Relaxed structures: R-3m LiPb(01-12) on P-3m1 Cs2PtC2(11-20)

6 cells of LiPb(01-12) on 2 of Cs2PtC2(11-20), with [2-1-10] along [1-100]; the film is strained by −1.6% and −1.8% in the plane and +2.1% along its normal. The learned potential PET-MAD placed the film on the substrate, for up to three pairs of terminations. DFT then relaxed up to 6 Å on each side of the interface, with the rest of the substrate held and the rest of the film rigid, and the same atoms of each slab alone.

The interface (32 C, 32 Cs, 30 Li, 30 Pb and 16 Pt atoms), relaxed in r2SCAN+rVV10:
140
Lattice="0 9.7656 0 -10.3974 0 0 0 0 48" pbc="T T F"
Cs -8.681 1.91 7.435
Cs -3.482 1.91 7.435
Cs -6.915 7.876 7.452
Cs -1.716 7.876 7.452
C -8.444 4.913 7.893
C -7.18 4.869 7.894
Pt -5.213 4.888 7.896
C -3.246 4.913 7.893
C -1.981 4.869 7.894
Pt -0.014 4.888 7.896
Pt -10.395 0.005 10.159
C -8.428 0.023 10.185
Pt -5.196 0.005 10.159
C -3.229 0.023 10.185
C -7.163 9.756 10.185
C -1.964 9.756 10.185
Cs -6.668 3.201 10.525
Cs -1.47 3.201 10.525
Cs -8.95 6.579 10.526
Cs -3.751 6.579 10.526
Cs -8.958 1.628 13.222
Cs -3.76 1.628 13.222
C -8.433 4.883 13.222
C -7.163 4.883 13.222
Pt -5.199 4.883 13.222
C -3.234 4.883 13.222
C -1.965 4.883 13.222
Pt 0 4.883 13.222
Cs -6.638 8.138 13.222
Cs -1.439 8.138 13.222
C -8.433 0 16.041
C -7.163 0 16.041
Pt -5.199 0 16.041
C -3.234 0 16.041
C -1.965 0 16.041
Pt 0 0 16.041
Cs -6.638 3.255 16.041
Cs -1.439 3.255 16.041
Cs -8.958 6.51 16.041
Cs -3.76 6.51 16.041
Cs -8.958 1.628 18.86
Cs -3.76 1.628 18.86
C -8.433 4.883 18.86
C -7.163 4.883 18.86
Pt -5.199 4.883 18.86
C -3.234 4.883 18.86
C -1.965 4.883 18.86
Pt 0 4.883 18.86
Cs -6.638 8.138 18.86
Cs -1.439 8.138 18.86
C -8.433 0 21.679
C -7.163 0 21.679
Pt -5.199 0 21.679
C -3.234 0 21.679
C -1.965 0 21.679
Pt 0 0 21.679
Cs -6.638 3.255 21.679
Cs -1.439 3.255 21.679
Cs -8.958 6.51 21.679
Cs -3.76 6.51 21.679
Cs -3.846 1.694 24.443
Cs -1.5 8.16 24.44
Cs -9.003 1.633 24.508
Pt -10.324 4.942 24.463
C -8.359 4.941 24.475
C -1.893 4.948 24.45
C -7.093 4.954 24.453
Pt -5.127 4.963 24.463
C -3.16 4.953 24.47
Cs -6.657 8.168 24.474
C -3.735 0.06 27.15
Cs -1.444 3.275 27.14
C -2.469 0.048 27.172
Cs -6.729 3.328 27.191
Pt -5.693 0.084 27.297
Pt -0.503 0.078 27.291
Cs -3.756 6.665 27.331
Cs -9.035 6.763 27.325
C -7.666 0.137 27.386
C -8.934 0.16 27.405
Li -3.451 0.564 29.227
Li -6.918 0.533 29.548
Li -9.944 0.671 29.566
Pb -4.921 3.099 30.542
Pb -1.466 8.091 30.54
Pb -8.507 3.14 30.604
Pb -5.064 8.068 30.656
Pb -1.551 3.074 30.769
Li -6.718 5.543 30.825
Pb -8.469 7.991 30.845
Li -10.234 5.554 30.872
Li -3.236 5.598 30.88
Pb -4.983 0.828 32.732
Pb -1.541 0.76 32.835
Pb -8.469 0.856 32.816
Li -6.691 3.271 33.092
Pb -4.997 5.754 33.147
Li -3.261 8.205 33.121
Li -10.191 3.269 33.174
Li -3.307 3.269 33.175
Pb -8.455 5.723 33.189
Pb -1.539 5.745 33.159
Li -10.236 8.212 33.196
Li -6.7 8.257 33.219
Li -10.2 0.656 35.635
Li -6.734 0.656 35.635
Li -3.268 0.656 35.635
Pb -8.467 3.098 35.635
Pb -5.001 3.098 35.635
Pb -1.535 3.098 35.635
Li -10.2 5.539 35.635
Li -6.734 5.539 35.635
Li -3.268 5.539 35.635
Pb -8.467 7.981 35.635
Pb -5.001 7.981 35.635
Pb -1.535 7.981 35.635
Li -10.206 3.113 38.118
Li -6.74 3.113 38.118
Li -3.275 3.113 38.118
Li -10.206 7.996 38.118
Li -6.74 7.996 38.118
Li -3.275 7.996 38.118
Pb -8.477 0.671 38.205
Pb -5.011 0.671 38.205
Pb -1.545 0.671 38.205
Pb -8.477 5.554 38.205
Pb -5.011 5.554 38.205
Pb -1.545 5.554 38.205
Li -10.211 0.67 40.684
Li -6.745 0.67 40.684
Li -3.279 0.67 40.684
Pb -8.48 3.112 40.671
Pb -5.014 3.112 40.671
Pb -1.548 3.112 40.671
Li -10.211 5.553 40.684
Li -6.745 5.553 40.684
Li -3.279 5.553 40.684
Pb -8.48 7.995 40.671
Pb -5.014 7.995 40.671
Pb -1.548 7.995 40.671

The strained slab of R-3m LiPb(01-12) alone (30 Li and 30 Pb atoms), relaxed in r2SCAN+rVV10:
60
Lattice="0 9.7656 0 -10.3974 0 0 0 0 24" pbc="T T F"
Li -3.289 0.869 6.944
Li -6.761 5.749 6.931
Li -10.212 5.751 6.934
Li -3.286 5.751 6.927
Li -10.21 0.866 6.953
Li -6.759 0.868 6.957
Pb -8.487 3.311 7.035
Pb -5.024 3.313 7.034
Pb -1.549 3.312 7.031
Pb -8.484 8.192 7.03
Pb -5.024 8.192 7.03
Pb -1.55 8.194 7.033
Pb -8.485 0.932 9.42
Pb -5.018 0.931 9.412
Pb -1.554 0.929 9.409
Pb -8.485 5.814 9.405
Pb -5.019 5.812 9.397
Pb -1.554 5.814 9.398
Li -10.219 3.381 9.545
Li -6.75 3.382 9.546
Li -3.282 3.38 9.542
Li -10.214 8.261 9.543
Li -6.75 8.261 9.543
Li -3.286 8.258 9.543
Li -10.215 0.877 12.012
Li -6.749 0.877 12.012
Li -3.283 0.877 12.012
Pb -8.482 3.319 12.012
Pb -5.016 3.319 12.012
Pb -1.55 3.319 12.012
Li -10.215 5.76 12.012
Li -6.749 5.76 12.012
Li -3.283 5.76 12.012
Pb -8.482 8.201 12.012
Pb -5.016 8.201 12.012
Pb -1.55 8.201 12.012
Li -10.221 3.334 14.495
Li -6.755 3.334 14.495
Li -3.29 3.334 14.495
Li -10.221 8.217 14.495
Li -6.755 8.217 14.495
Li -3.29 8.217 14.495
Pb -8.492 0.892 14.582
Pb -5.026 0.892 14.582
Pb -1.56 0.892 14.582
Pb -8.492 5.775 14.582
Pb -5.026 5.775 14.582
Pb -1.56 5.775 14.582
Pb -8.495 3.333 17.048
Pb -5.029 3.333 17.048
Pb -1.563 3.333 17.048
Pb -8.495 8.216 17.048
Pb -5.029 8.216 17.048
Pb -1.563 8.216 17.048
Li -10.226 0.891 17.061
Li -6.76 0.891 17.061
Li -3.294 0.891 17.061
Li -10.226 5.773 17.061
Li -6.76 5.773 17.061
Li -3.294 5.773 17.061
